Relaxed surfaces of Ti6ON2 (P-31m)

Miller indices refer to the conventional cell with roughly a = 5.2 Å, c = 4.8 Å. A slab's termination, or an adsorbate's site, needn't be the most stable one. Unless it was free, the lattice is the bulk crystal's, which may come from another functional.

A (2-1-11) slab (10 N, 5 O and 30 Ti atoms), relaxed in r2SCAN:
45
Lattice="7.0302 0 0 1.324 6.9044 0 0 0 24.1734" pbc="T T F"
Ti 0.131 0.109 7.449
N 5.15 0.378 7.49
Ti 5.3 2.411 7.489
O 3.252 2.688 7.462
Ti 3.366 4.751 7.489
N 1.342 4.986 7.49
Ti 3.119 0.609 7.795
Ti 1.185 2.949 7.795
Ti 6.334 5.234 7.781
Ti 5.313 0.54 9.667
Ti 3.408 2.817 9.669
Ti 1.531 5.116 9.667
N 3.23 0.727 9.821
N 1.322 3.035 9.821
O 6.456 5.336 9.827
Ti 1.142 0.944 9.952
Ti 6.271 3.225 10
Ti 4.348 5.552 10
Ti 3.416 0.867 11.9
Ti 1.495 3.191 11.9
Ti 6.625 5.475 11.934
O 1.324 1.094 12.087
N 6.453 3.395 12.087
N 4.549 5.698 12.087
Ti 4.378 3.618 12.239
Ti 6.263 1.321 12.273
Ti 2.477 5.902 12.273
Ti 1.506 1.244 14.221
Ti 6.654 3.541 14.173
Ti 4.731 5.868 14.173
O 4.546 3.757 14.347
N 6.448 1.462 14.352
N 2.65 6.058 14.352
Ti 4.365 1.649 14.506
Ti 2.441 3.977 14.506
Ti 7.594 6.276 14.504
Ti 6.559 1.58 16.378
Ti 4.669 3.858 16.392
Ti 2.787 6.144 16.378
N 4.528 1.81 16.683
Ti 2.517 2.08 16.725
N 2.631 4.106 16.683
Ti 7.636 4.342 16.684
O 7.75 6.405 16.712
Ti 5.702 6.681 16.684

A (2-1-12) slab (12 N, 6 O and 36 Ti atoms), relaxed in r2SCAN:
54
Lattice="7.0302 0 0 0 8.9572 0 0 0 24.0892" pbc="T T F"
Ti 6.944 0 7.509
Ti 6.883 2.95 7.519
Ti 6.883 6.007 7.519
N 1.336 1.491 7.608
O 1.341 4.479 7.596
N 1.336 7.466 7.608
Ti 2.694 0 7.957
Ti 2.701 2.968 8.011
Ti 2.701 5.989 8.011
Ti 5.003 4.479 9.139
Ti 4.985 1.516 9.17
Ti 4.985 7.441 9.17
O 6.455 0 9.461
N 6.452 2.98 9.451
N 6.452 5.977 9.451
Ti 0.884 1.505 9.745
Ti 0.852 4.479 9.739
Ti 0.884 7.452 9.745
Ti 3.103 0 10.821
Ti 3.082 2.97 10.856
Ti 3.082 5.987 10.856
N 4.538 1.495 11.19
O 4.539 4.479 11.189
N 4.538 7.462 11.19
Ti 5.972 0 11.475
Ti 5.997 2.97 11.456
Ti 5.997 5.987 11.456
Ti 1.201 1.509 12.633
Ti 1.226 4.479 12.614
Ti 1.201 7.449 12.633
O 2.659 0 12.9
N 2.66 2.984 12.899
N 2.66 5.974 12.899
Ti 4.116 1.508 13.233
Ti 4.116 7.449 13.233
Ti 4.095 4.479 13.268
Ti 6.314 2.973 14.344
Ti 6.314 5.984 14.344
Ti 6.347 0 14.351
N 0.746 1.499 14.638
O 0.743 4.479 14.628
N 0.746 7.459 14.638
Ti 2.213 2.962 14.919
Ti 2.213 5.995 14.919
Ti 2.195 0 14.951
Ti 4.497 1.511 16.078
Ti 4.504 4.479 16.132
Ti 4.497 7.447 16.078
O 5.857 0 16.493
N 5.862 2.988 16.481
N 5.862 5.969 16.481
Ti 0.315 1.529 16.57
Ti 0.254 4.479 16.58
Ti 0.315 7.429 16.57
